Relaxed structures from a DFT study of interstitial O in amorphous In-Ga-Zn oxide (In:Ga:Zn = 10:1:1)

They can include metastable forms and reference structures, such as a clean host or a free molecule. Learned potentials proposed many of the starting structures, and made any amorphous part.

A periodic cell (Ga6In60O106Zn6), relaxed in r2SCAN:
178
Lattice="13.3139 0 0 0 13.3139 0 0 0 13.3139" pbc="T T T"
O 12.455 2.203 0.029
O 2.408 4.859 0.14
Zn 10.825 5.726 0.133
O 1.873 7.754 0.055
In 13.043 7.892 0.071
O 8.691 10.716 0.139
In 6.281 6.732 0.238
In 6.24 3.405 0.251
O 1.838 2.383 0.588
In 6.784 9.647 0.58
O 12.728 5.797 0.677
In 10.266 9.582 0.733
O 4.909 8.471 0.919
In 2.977 9.604 0.941
O 6.188 11.639 0.856
O 10.06 0.267 1.025
In 8.185 12.647 0.952
O 4.643 2.321 1.082
In 13.057 11.451 1.067
O 4.915 5.448 1.197
In 3.049 6.493 1.368
In 0.373 1.248 1.5
O 9.612 3.187 1.6
Ga 8.515 4.737 1.63
O 10.039 5.813 1.934
O 1.37 10.605 1.912
In 2.956 3.47 2.027
O 7.448 6.288 2.24
O 11.397 10.786 2.167
O 7.023 3.626 2.262
O 12.754 8.081 2.297
O 6.958 0.456 2.351
O 12.873 13.043 2.526
O 12.768 3.884 2.642
O 2.79 8.201 2.604
In 5.272 12.201 2.587
O 9.507 9.051 2.68
O 3.816 10.693 2.737
In 11.975 6.007 2.836
O 6.729 9.305 2.773
O 2.227 5.279 2.851
In 5.681 2.05 2.978
O 12.067 2.596 3.029
In 10.804 12.736 2.96
O 4.241 0.52 3.236
Ga 10.164 2.734 3.249
In 5.889 5.249 3.224
O 8.848 11.89 3.221
O 1.64 1.994 3.325
In 4.811 8.708 3.33
In 8.731 7.26 3.463
O 4.409 3.684 3.551
In 11.436 9.189 3.582
Ga 2.116 10.909 3.579
In 1.145 7.904 3.817
O 9.861 1.114 4.022
O 4.723 6.747 4.044
O 10.663 7.104 4.222
In 7.963 10.233 4.168
In 7.837 0.134 4.336
Ga 2.813 0.867 4.274
O 13.206 6.404 4.432
O 6.351 11.811 4.392
O 9.592 3.943 4.509
O 1.944 12.531 4.49
In 0.272 3.056 4.603
In 3.274 5.38 4.745
O 1.093 9.839 4.72
O 6.725 1.915 4.821
O 6.956 5.317 5.047
O 11.478 12.371 4.976
Zn 7.754 3.593 5.235
O 8.357 8.42 5.25
O 4.424 9.637 5.192
In 0.114 12.703 5.449
O 1.681 4.259 5.51
O 2.203 7.138 5.525
O 11.55 9.434 5.621
O 3.42 1.555 5.82
O 12.974 1.414 5.86
O 12.39 4.169 5.952
In 10.577 0.615 6.107
Ga 10.583 4.2 6.085
In 10.623 7.625 6.239
In 5.348 11.251 6.181
O 4.342 4.199 6.326
O 8.638 13.245 6.266
In 0.516 5.867 6.377
In 5.383 1.928 6.516
In 3.295 8.63 6.589
Zn 2.748 3.155 6.731
O 7.291 10.536 6.683
In 5.867 5.444 6.896
O 9.983 5.715 6.867
In 13.176 9.63 6.881
O 10.184 2.617 6.985
O 6.987 3.34 7.117
O 5.799 13.143 7.127
O 12.574 7.393 7.301
In 7.553 8.557 7.288
O 0.342 11.704 7.288
O 4.457 7.132 7.409
In 12.628 2.289 7.824
O 1.681 9.248 7.794
O 4.188 10.512 7.809
In 7.787 12.324 7.907
O 11.412 0.417 8.03
O 1.403 2.896 8.029
O 7.292 6.517 7.964
O 9.555 8.275 7.977
O 1.709 5.949 8.144
In 8.52 2.714 8.346
O 2.796 13.132 8.399
O 4.506 1.911 8.492
In 2.228 11.166 8.502
O 12.415 4.132 8.794
In 9.287 6.144 8.776
Ga 3.363 6.586 8.875
Zn 12.902 12.646 8.902
O 12.077 9.655 8.952
Zn 10.12 9.844 8.998
In 4.798 13.128 9.084
O 8.477 0.824 9.225
O 4.882 5.358 9.194
O 9.271 11.553 9.216
O 6.777 8.813 9.281
In 2.213 1.545 9.399
In 12.457 7.584 9.378
O 9.52 4.127 9.536
O 6.503 11.841 9.528
O 0.092 1.171 9.608
In 1.136 4.513 9.566
Zn 10.291 0.021 9.669
In 5.004 3.355 9.821
In 5.161 10.026 9.754
In 6.151 6.932 9.934
O 3.839 8.295 9.865
O 7.077 3.148 10.055
O 10.807 6.678 10.201
O 0.959 11.399 10.195
O 2.861 3.502 10.33
O 3.948 11.623 10.474
In 11.397 3.818 10.564
O 2.374 6.248 10.582
O 8.094 6.301 10.632
O 11.761 12.379 10.649
In 12.531 10.413 10.939
In 7.349 1.191 10.989
O 9.756 9.595 10.966
O 5.283 0.76 11.081
O 10.833 1.736 11.143
O 0.136 8.304 11.093
In 8.153 10.98 11.059
O 13.307 4.268 11.322
In 2.293 8.276 11.305
O 2.162 0.891 11.362
In 8.344 4.288 11.376
In 12.77 0.795 11.586
In 9.356 7.69 11.6
In 3.605 5.07 11.786
O 5.245 6.416 11.765
O 6.246 10.239 11.762
In 2.234 12.125 11.805
O 4.876 3.37 11.979
O 7.668 12.792 12.114
In 5.413 12.159 12.169
O 10.29 4.295 12.312
O 2.521 10.117 12.333
O 8.012 2.403 12.583
In 3.627 1.569 12.667
O 12.312 9.991 13.013
O 0.445 12.886 13.041
O 10.837 7.711 13.134
O 7.843 8.018 13.084
In 10.2 2.101 13.212
O 7.622 5.001 13.249
O 3.729 12.812 13.23
In 0.432 4.051 13.303

A periodic cell (Ga6In60O106Zn6), relaxed in HSE06:
178
Lattice="13.3139 0 0 0 13.3139 0 0 0 13.3139" pbc="T T T"
O 12.465 2.228 0.033
O 2.416 4.874 0.13
Zn 10.831 5.733 0.149
O 1.846 7.757 0.062
In 13.026 7.901 0.088
In 6.249 3.397 0.242
In 6.258 6.726 0.223
O 8.677 10.7 0.177
In 6.747 9.655 0.542
O 1.838 2.404 0.597
O 12.733 5.806 0.679
In 10.257 9.589 0.757
O 6.179 11.655 0.846
O 4.867 8.475 0.882
In 2.957 9.607 0.939
In 8.18 12.639 0.945
O 10.037 0.275 1.026
In 13.05 11.463 1.048
O 4.651 2.325 1.075
O 4.912 5.473 1.201
In 3.046 6.503 1.367
In 0.369 1.285 1.5
O 9.604 3.188 1.615
Ga 8.512 4.74 1.635
O 1.365 10.636 1.894
In 2.966 3.478 2.021
O 10.054 5.802 1.954
O 7.01 3.621 2.247
O 11.402 10.778 2.174
O 7.467 6.274 2.267
O 12.732 8.08 2.307
O 6.959 0.436 2.365
O 12.837 13.068 2.449
O 2.772 8.206 2.596
In 5.285 12.178 2.599
O 12.747 3.901 2.696
O 9.501 9.038 2.701
O 6.666 9.352 2.707
O 3.801 10.699 2.741
O 2.247 5.277 2.843
In 11.976 6.019 2.855
In 5.684 2.037 2.973
In 10.803 12.746 2.956
O 12.056 2.643 3.055
O 4.25 0.503 3.23
In 5.887 5.243 3.217
O 8.861 11.892 3.22
O 1.636 2.003 3.329
Ga 10.155 2.74 3.267
In 4.79 8.712 3.324
O 4.418 3.674 3.529
In 8.731 7.242 3.499
In 11.429 9.186 3.59
Ga 2.099 10.933 3.562
In 1.151 7.921 3.83
O 9.856 1.113 4.023
O 4.715 6.747 4.003
In 7.955 10.215 4.067
In 7.841 0.118 4.338
Ga 2.822 0.874 4.261
O 10.647 7.112 4.255
O 6.369 11.784 4.398
O 9.584 3.931 4.539
O 13.194 6.452 4.452
O 1.914 12.556 4.469
In 0.279 3.066 4.62
In 3.281 5.385 4.733
O 1.099 9.848 4.698
O 6.715 1.889 4.821
O 11.508 12.424 4.967
O 6.923 5.293 5.051
Zn 7.737 3.578 5.25
O 8.229 8.447 5.194
O 4.439 9.619 5.198
O 1.686 4.271 5.504
O 2.215 7.139 5.519
In 0.125 12.737 5.485
O 11.586 9.409 5.622
O 3.444 1.562 5.804
O 13.017 1.437 5.883
O 12.395 4.194 5.943
In 10.559 0.617 6.113
Ga 10.594 4.182 6.105
In 5.376 11.216 6.19
O 4.328 4.24 6.309
In 10.709 7.589 6.271
O 8.639 13.223 6.262
In 0.543 5.874 6.375
In 5.396 1.884 6.525
In 3.31 8.62 6.588
Zn 2.761 3.16 6.721
O 7.273 10.527 6.764
In 5.859 5.44 6.898
O 10.023 5.706 6.896
In 13.19 9.646 6.885
O 10.158 2.603 6.984
O 6.976 3.309 7.128
O 5.797 13.119 7.135
O 12.61 7.394 7.338
In 7.558 8.545 7.271
O 0.354 11.708 7.287
O 4.448 7.13 7.428
In 12.667 2.252 7.848
O 1.697 9.276 7.752
O 4.193 10.512 7.809
O 7.303 6.504 7.946
O 9.56 8.277 7.928
In 7.783 12.312 7.902
O 11.439 0.417 8.014
O 1.429 2.874 8.04
O 1.713 5.926 8.152
In 8.517 2.722 8.362
O 2.817 13.131 8.417
O 4.534 1.903 8.502
In 2.253 11.17 8.491
O 12.42 4.063 8.816
In 9.286 6.145 8.778
Ga 3.358 6.584 8.891
Zn 12.928 12.639 8.918
O 12.075 9.669 8.971
Zn 10.11 9.832 8.999
In 4.813 13.119 9.095
O 8.487 0.836 9.233
O 4.89 5.348 9.189
O 9.271 11.558 9.195
O 6.731 8.773 9.258
In 2.234 1.54 9.41
In 12.435 7.612 9.4
O 9.525 4.13 9.544
O 6.514 11.828 9.53
O 0.115 1.156 9.639
In 1.139 4.496 9.562
Zn 10.295 13.297 9.627
In 5.151 10.009 9.747
In 5.018 3.351 9.824
In 6.16 6.902 9.924
O 3.795 8.311 9.871
O 7.086 3.152 10.073
O 10.776 6.73 10.188
O 0.986 11.399 10.179
O 2.872 3.511 10.32
O 3.965 11.614 10.473
In 11.399 3.789 10.579
O 2.381 6.247 10.589
O 8.095 6.294 10.63
O 11.769 12.363 10.641
O 9.652 9.583 10.935
In 12.584 10.424 10.944
In 7.372 1.191 10.995
In 8.118 10.998 11.02
O 5.323 0.745 11.075
O 0.135 8.312 11.094
O 10.844 1.741 11.181
O 13.301 4.299 11.314
In 2.284 8.27 11.321
O 2.227 0.889 11.357
In 8.353 4.292 11.383
In 12.74 0.777 11.593
In 9.319 7.701 11.612
O 5.247 6.391 11.747
In 3.606 5.059 11.777
O 6.237 10.252 11.753
In 2.252 12.129 11.794
O 4.878 3.361 11.978
O 7.688 12.786 12.108
In 5.418 12.165 12.161
O 10.29 4.307 12.309
O 2.489 10.12 12.34
O 8.018 2.408 12.582
In 3.646 1.56 12.68
O 12.306 9.997 13.005
O 0.441 12.875 12.998
O 10.809 7.732 13.136
O 7.795 8.012 13.076
In 10.202 2.11 13.235
O 3.739 12.812 13.21
In 0.447 4.076 13.278
O 7.616 5 13.253

A periodic cell (Ga6In60O106Zn6, charge -1, net moment 1 μB), relaxed in r2SCAN:
178
Lattice="13.3139 0 0 0 13.3139 0 0 0 13.3139" pbc="T T T"
O 12.417 2.174 0.037
In 0.425 4.079 0.042
In 13.038 7.928 0.031
Zn 10.793 5.76 0.108
O 1.883 7.769 0.054
O 8.665 10.704 0.149
O 2.424 4.862 0.172
In 6.304 6.706 0.242
In 6.224 3.398 0.274
O 12.704 5.873 0.535
In 6.752 9.641 0.554
O 1.772 2.373 0.659
In 10.263 9.605 0.742
O 6.158 11.632 0.847
O 4.886 8.43 0.909
In 2.97 9.617 0.932
O 10.043 0.243 1.021
In 13.057 11.492 1.025
In 8.168 12.629 0.966
O 4.606 2.332 1.117
O 4.95 5.433 1.206
In 3.105 6.528 1.349
O 9.626 3.146 1.626
Ga 8.545 4.691 1.656
In 0.172 1.53 1.774
O 10.091 5.771 1.947
O 1.353 10.608 1.882
In 2.907 3.494 2.07
O 11.414 10.783 2.169
O 7.02 3.601 2.276
O 7.493 6.252 2.262
O 12.788 8.062 2.275
O 6.923 0.44 2.351
O 12.867 13.043 2.436
O 13.237 4.115 2.484
O 2.805 8.222 2.603
In 5.262 12.19 2.592
O 9.521 9.037 2.693
O 6.708 9.315 2.737
O 3.793 10.7 2.742
In 12.079 5.988 2.769
O 2.28 5.362 2.868
In 5.656 2.045 2.995
In 10.809 12.754 2.957
O 12.027 2.36 3.203
In 5.903 5.242 3.236
O 8.846 11.876 3.191
O 4.241 0.502 3.277
Ga 10.215 2.681 3.272
In 4.808 8.713 3.334
O 1.659 2.027 3.394
In 8.804 7.211 3.459
O 4.398 3.696 3.567
In 11.484 9.172 3.565
Ga 2.072 10.916 3.556
In 1.181 7.88 3.814
O 9.75 1.081 4.039
O 4.748 6.753 4.051
In 7.995 10.192 4.111
O 10.722 7.09 4.214
In 7.811 0.105 4.336
Ga 2.801 0.861 4.295
O 13.212 6.424 4.449
O 6.359 11.771 4.383
In 0.186 3.156 4.542
O 9.586 3.925 4.494
O 1.917 12.53 4.485
O 1.057 9.827 4.686
O 6.7 1.893 4.835
In 3.295 5.389 4.776
O 11.49 12.432 4.967
O 6.95 5.276 5.065
Zn 7.759 3.552 5.23
O 8.366 8.398 5.236
O 4.431 9.625 5.198
O 1.66 4.278 5.496
O 2.222 7.143 5.541
In 0.111 12.78 5.474
O 11.53 9.459 5.607
O 3.411 1.535 5.846
O 13.031 1.477 5.888
O 12.367 4.211 5.993
In 10.539 0.644 6.096
Ga 10.557 4.223 6.071
In 10.621 7.639 6.227
In 5.361 11.234 6.177
O 4.325 4.19 6.345
O 8.622 13.217 6.268
In 0.518 5.886 6.391
In 5.368 1.925 6.529
In 3.316 8.621 6.607
Zn 2.704 3.141 6.694
O 7.285 10.513 6.703
In 13.171 9.647 6.849
In 5.878 5.406 6.917
O 9.957 5.736 6.858
O 10.143 2.64 6.967
O 6.976 3.329 7.126
O 5.79 13.128 7.128
O 12.568 7.416 7.298
In 7.557 8.54 7.287
O 0.335 11.72 7.271
O 4.466 7.106 7.412
In 12.642 2.323 7.817
O 1.676 9.261 7.754
O 4.189 10.499 7.806
In 7.782 12.309 7.904
O 11.402 0.457 8.005
O 7.299 6.504 7.973
O 9.559 8.285 7.976
O 1.414 2.928 8.053
O 1.698 5.968 8.167
In 8.514 2.727 8.36
O 2.8 13.144 8.394
O 4.511 1.908 8.504
In 2.225 11.18 8.45
O 12.413 4.151 8.819
In 9.303 6.148 8.784
Ga 3.371 6.563 8.88
Zn 12.89 12.668 8.877
O 12.081 9.684 8.955
Zn 10.128 9.86 9
In 4.804 13.13 9.086
O 8.466 0.832 9.225
O 4.889 5.336 9.2
O 9.271 11.566 9.202
O 6.768 8.798 9.283
In 2.215 1.554 9.404
In 12.455 7.625 9.375
O 9.53 4.131 9.545
O 6.51 11.819 9.526
Zn 10.285 0.037 9.645
O 0.093 1.181 9.595
In 1.135 4.519 9.591
In 5.154 10.018 9.756
In 5.003 3.331 9.855
In 6.151 6.916 9.937
O 3.847 8.273 9.855
O 7.08 3.16 10.072
O 0.988 11.381 10.137
O 10.81 6.711 10.204
O 2.87 3.507 10.342
O 3.962 11.634 10.46
In 11.408 3.789 10.587
O 2.38 6.236 10.6
O 8.097 6.296 10.639
O 11.752 12.39 10.579
O 9.706 9.608 10.948
In 12.571 10.473 10.947
In 7.353 1.191 10.998
In 8.125 10.992 11.035
O 5.296 0.758 11.058
O 10.826 1.726 11.142
O 0.156 8.327 11.083
O 0.021 4.167 11.348
In 2.311 8.268 11.305
O 2.15 0.906 11.369
In 8.349 4.286 11.39
In 12.785 0.8 11.59
In 9.336 7.711 11.594
In 3.603 5.05 11.805
O 5.256 6.385 11.772
O 6.222 10.242 11.759
In 2.234 12.111 11.761
O 4.862 3.343 12.009
O 7.66 12.787 12.12
In 5.398 12.176 12.167
O 10.288 4.293 12.316
O 2.602 10.108 12.302
O 8.008 2.394 12.597
In 3.537 1.573 12.75
O 0.386 12.649 12.775
O 12.286 9.983 13
O 10.788 7.739 13.136
O 7.819 8.015 13.074
In 10.192 2.08 13.219
O 3.708 12.812 13.225
O 7.64 4.978 13.274

A periodic cell (Ga6In60O106Zn6, charge -1, net moment 1 μB), relaxed in HSE06:
178
Lattice="13.3139 0 0 0 13.3139 0 0 0 13.3139" pbc="T T T"
O 12.427 2.187 0.032
In 0.451 4.101 0.002
In 13.024 7.924 0.044
Zn 10.809 5.753 0.128
O 1.863 7.771 0.062
O 2.438 4.88 0.156
In 6.286 6.701 0.225
O 8.655 10.687 0.188
In 6.229 3.395 0.265
O 12.72 5.869 0.544
In 6.719 9.649 0.522
O 1.757 2.409 0.678
In 10.252 9.6 0.763
O 6.147 11.646 0.837
O 4.851 8.434 0.878
In 2.955 9.615 0.931
O 10.014 0.254 1.021
In 13.05 11.486 1.011
In 8.161 12.619 0.957
O 4.606 2.34 1.11
O 4.951 5.456 1.208
In 3.104 6.535 1.35
O 9.627 3.147 1.639
Ga 8.547 4.693 1.661
In 0.148 1.588 1.798
O 1.356 10.639 1.867
O 10.11 5.758 1.965
In 2.918 3.503 2.073
O 11.415 10.774 2.179
O 7.009 3.593 2.257
O 7.514 6.235 2.287
O 12.759 8.063 2.287
O 12.82 13.077 2.335
O 6.922 0.421 2.361
O 13.206 4.153 2.549
O 2.791 8.225 2.599
In 5.273 12.173 2.602
O 9.513 9.019 2.706
O 6.654 9.352 2.684
O 3.785 10.706 2.745
In 12.063 6.016 2.807
O 2.3 5.357 2.859
In 10.806 12.76 2.946
In 5.66 2.034 2.988
O 12.033 2.388 3.228
In 5.904 5.236 3.228
O 8.855 11.876 3.191
O 4.244 0.491 3.262
Ga 10.219 2.683 3.287
In 4.792 8.715 3.332
O 1.658 2.044 3.397
O 4.413 3.687 3.548
In 8.78 7.207 3.506
Ga 2.066 10.943 3.542
In 11.464 9.168 3.576
In 1.186 7.909 3.829
O 9.747 1.076 4.037
O 4.747 6.752 4.016
In 7.975 10.185 4.03
In 7.816 0.094 4.332
Ga 2.811 0.874 4.281
O 10.686 7.101 4.251
O 6.371 11.754 4.389
O 9.587 3.911 4.518
O 13.192 6.5 4.482
O 1.888 12.562 4.46
In 0.192 3.159 4.574
O 1.073 9.846 4.67
O 6.693 1.873 4.832
In 3.3 5.396 4.761
O 11.52 12.487 4.951
O 6.931 5.259 5.063
Zn 7.751 3.54 5.238
O 8.239 8.43 5.188
O 4.446 9.612 5.204
O 1.665 4.293 5.496
O 2.239 7.147 5.532
In 0.122 12.809 5.505
O 11.568 9.432 5.612
O 3.436 1.548 5.828
O 13.092 1.498 5.918
O 12.369 4.248 5.976
In 10.516 0.641 6.099
Ga 10.567 4.204 6.091
In 5.384 11.206 6.186
O 4.316 4.232 6.327
In 10.711 7.6 6.265
O 8.621 13.192 6.26
In 0.546 5.899 6.389
In 5.382 1.889 6.535
In 3.336 8.611 6.607
Zn 2.72 3.152 6.691
O 7.265 10.507 6.775
In 5.876 5.404 6.912
O 9.994 5.726 6.886
In 13.188 9.66 6.854
O 10.111 2.624 6.961
O 6.968 3.308 7.132
O 5.788 13.11 7.131
O 12.606 7.421 7.344
In 7.565 8.531 7.274
O 0.349 11.722 7.265
O 4.463 7.107 7.432
O 1.695 9.286 7.711
In 12.687 2.273 7.847
O 4.193 10.503 7.805
O 9.568 8.288 7.931
In 7.777 12.298 7.898
O 11.427 0.451 7.982
O 7.31 6.492 7.955
O 1.444 2.902 8.069
O 1.711 5.939 8.168
In 8.507 2.738 8.372
In 2.248 11.183 8.436
O 2.819 13.145 8.42
O 4.54 1.904 8.508
O 12.419 4.074 8.832
In 9.301 6.15 8.787
Ga 3.37 6.563 8.894
Zn 12.907 12.646 8.888
O 12.084 9.707 8.985
Zn 10.124 9.853 9.006
In 4.821 13.123 9.092
O 8.473 0.846 9.229
O 4.894 5.326 9.2
O 9.268 11.57 9.184
O 6.723 8.761 9.259
In 2.231 1.544 9.428
In 12.431 7.665 9.408
O 6.516 11.806 9.521
Zn 10.286 0.005 9.604
O 0.113 1.153 9.622
O 9.533 4.134 9.551
In 1.142 4.502 9.581
In 5.144 10.002 9.751
In 5.014 3.325 9.858
In 6.162 6.888 9.924
O 3.804 8.291 9.86
O 7.087 3.164 10.087
O 1.017 11.376 10.114
O 10.783 6.757 10.191
O 2.878 3.507 10.34
O 3.981 11.628 10.463
In 11.409 3.76 10.594
O 2.387 6.234 10.603
O 8.099 6.289 10.637
O 11.751 12.374 10.563
O 9.607 9.592 10.92
O 5.334 0.743 11.04
In 7.375 1.191 11.002
In 12.627 10.5 10.976
In 8.092 11.006 11
O 0.157 8.336 11.094
O 10.838 1.725 11.17
O 0.014 4.211 11.331
In 2.302 8.262 11.322
O 2.176 0.907 11.385
In 8.358 4.289 11.396
In 12.757 0.771 11.595
In 9.305 7.717 11.608
O 6.213 10.257 11.75
In 2.254 12.108 11.746
In 3.611 5.045 11.791
O 5.261 6.367 11.753
O 4.862 3.334 12.008
O 7.676 12.78 12.112
In 5.402 12.186 12.158
O 10.291 4.298 12.309
O 2.575 10.106 12.31
O 8.013 2.399 12.593
O 0.352 12.562 12.69
In 3.532 1.573 12.773
O 12.272 9.97 13.004
O 10.761 7.742 13.137
O 7.776 8.012 13.068
In 10.194 2.086 13.235
O 3.713 12.82 13.2
O 7.637 4.977 13.277

A periodic cell (Ga6In60O105Zn6), relaxed in r2SCAN:
177
Lattice="13.3139 0 0 0 13.3139 0 0 0 13.3139" pbc="T T T"
O 1.872 7.723 0.047
O 2.465 4.845 0.101
Zn 10.856 5.667 0.122
In 13.059 7.859 0.073
O 8.714 10.7 0.13
In 6.234 3.404 0.245
In 6.317 6.712 0.248
In 6.843 9.619 0.609
O 1.735 2.403 0.66
In 10.336 9.6 0.68
O 12.744 5.668 0.764
In 2.991 9.591 0.935
O 6.206 11.592 0.868
In 8.181 12.626 0.932
O 10.051 0.236 0.994
O 4.959 8.466 0.96
In 13.089 11.523 1.042
O 4.625 2.314 1.064
O 4.939 5.436 1.2
In 3.068 6.469 1.357
O 9.631 3.14 1.635
Ga 8.532 4.683 1.654
In 0.135 1.598 1.764
O 10.052 5.777 1.914
O 1.378 10.615 1.88
In 2.967 3.452 2.014
O 11.449 10.821 2.151
O 6.943 0.447 2.321
O 7.011 3.603 2.253
O 7.475 6.249 2.251
O 12.769 8.059 2.295
O 12.835 13.133 2.443
O 2.797 8.179 2.584
O 9.584 9.063 2.599
In 5.238 12.216 2.551
O 3.823 10.668 2.735
O 2.225 5.251 2.829
In 11.931 6.032 2.819
O 6.82 9.209 2.839
In 10.796 12.733 2.944
In 5.677 2.04 2.971
O 12.225 3.035 3.005
O 4.204 0.534 3.195
In 5.897 5.237 3.231
O 8.844 11.877 3.246
Ga 10.374 2.784 3.257
In 4.837 8.681 3.312
O 1.62 2.046 3.399
In 8.729 7.347 3.392
O 4.408 3.669 3.547
In 11.464 9.235 3.564
Ga 2.106 10.877 3.557
In 1.137 7.832 3.777
O 9.933 1.147 3.995
O 4.704 6.72 4.043
O 10.673 7.136 4.19
In 7.856 0.158 4.296
Ga 2.791 0.857 4.266
O 13.256 6.214 4.338
In 7.923 10.274 4.269
O 6.313 11.841 4.367
O 9.635 3.93 4.517
O 1.926 12.511 4.463
In 0.204 3.083 4.666
In 3.263 5.335 4.738
O 1.089 9.783 4.676
O 6.732 1.908 4.806
O 11.491 12.348 4.951
O 6.943 5.277 5.054
Zn 7.793 3.574 5.215
O 4.448 9.602 5.178
O 8.427 8.416 5.258
O 1.672 4.238 5.535
O 2.164 7.102 5.5
In 0.111 12.691 5.453
O 11.55 9.435 5.608
O 3.426 1.51 5.817
O 12.939 1.397 5.862
In 10.585 0.61 6.076
Ga 10.57 4.202 6.117
O 12.382 4.172 6.067
In 10.566 7.646 6.209
In 5.319 11.258 6.153
O 8.647 13.219 6.226
O 4.337 4.154 6.334
In 0.496 5.859 6.377
In 5.387 1.923 6.503
In 3.287 8.593 6.543
O 7.286 10.52 6.598
Zn 2.738 3.102 6.725
In 5.866 5.409 6.891
O 9.956 5.728 6.859
In 13.164 9.601 6.88
O 10.176 2.601 6.994
O 6.994 3.322 7.104
O 5.801 13.133 7.113
O 12.549 7.384 7.273
In 7.552 8.548 7.279
O 0.346 11.681 7.273
O 4.428 7.084 7.373
In 12.609 2.254 7.843
O 1.689 9.222 7.75
O 4.189 10.501 7.784
In 7.779 12.315 7.873
O 11.41 0.386 8.007
O 1.391 2.858 8.028
O 7.274 6.51 7.96
O 9.544 8.274 7.983
O 1.679 5.96 8.147
In 8.516 2.7 8.347
O 2.795 13.118 8.398
O 4.508 1.89 8.481
In 2.229 11.146 8.452
O 12.405 4.086 8.811
In 9.282 6.144 8.773
Ga 3.358 6.574 8.86
Zn 12.9 12.612 8.895
O 12.095 9.634 8.953
Zn 10.146 9.825 9.011
In 4.799 13.117 9.077
O 8.463 0.797 9.205
O 4.877 5.348 9.211
O 9.245 11.511 9.181
O 6.778 8.815 9.255
In 2.2 1.521 9.412
In 12.47 7.566 9.367
O 9.508 4.124 9.529
In 1.131 4.496 9.541
O 6.5 11.817 9.496
O 0.084 1.138 9.631
Zn 10.269 13.289 9.622
In 5.157 10.015 9.738
In 5.003 3.332 9.805
O 3.861 8.272 9.843
In 6.151 6.936 9.928
O 7.077 3.126 10.047
O 0.985 11.349 10.145
O 10.811 6.669 10.186
O 2.85 3.493 10.319
O 3.969 11.613 10.467
In 11.38 3.788 10.565
O 2.389 6.24 10.569
O 8.094 6.3 10.632
O 11.725 12.326 10.584
In 7.351 1.168 10.982
O 9.763 9.573 10.977
In 12.573 10.411 10.957
In 8.15 10.947 11.036
O 5.289 0.736 11.086
O 10.801 1.709 11.128
O 0.152 8.286 11.086
O 13.272 4.389 11.29
In 2.308 8.256 11.291
O 2.207 0.879 11.373
In 8.328 4.281 11.366
In 12.705 0.734 11.592
In 9.389 7.66 11.607
In 3.648 5.074 11.746
O 5.271 6.432 11.775
O 6.262 10.2 11.756
In 2.245 12.088 11.77
O 4.891 3.359 11.959
O 7.66 12.76 12.097
In 5.423 12.113 12.165
O 10.272 4.267 12.3
O 2.606 10.077 12.31
O 7.998 2.384 12.579
In 3.66 1.521 12.665
O 0.395 12.653 12.776
O 12.329 9.957 13.025
O 10.891 7.652 13.127
O 7.889 7.989 13.108
In 10.165 2.089 13.207
In 0.511 4.04 13.191
O 3.749 12.766 13.238
O 12.413 2.205 13.304
O 7.643 4.977 13.259
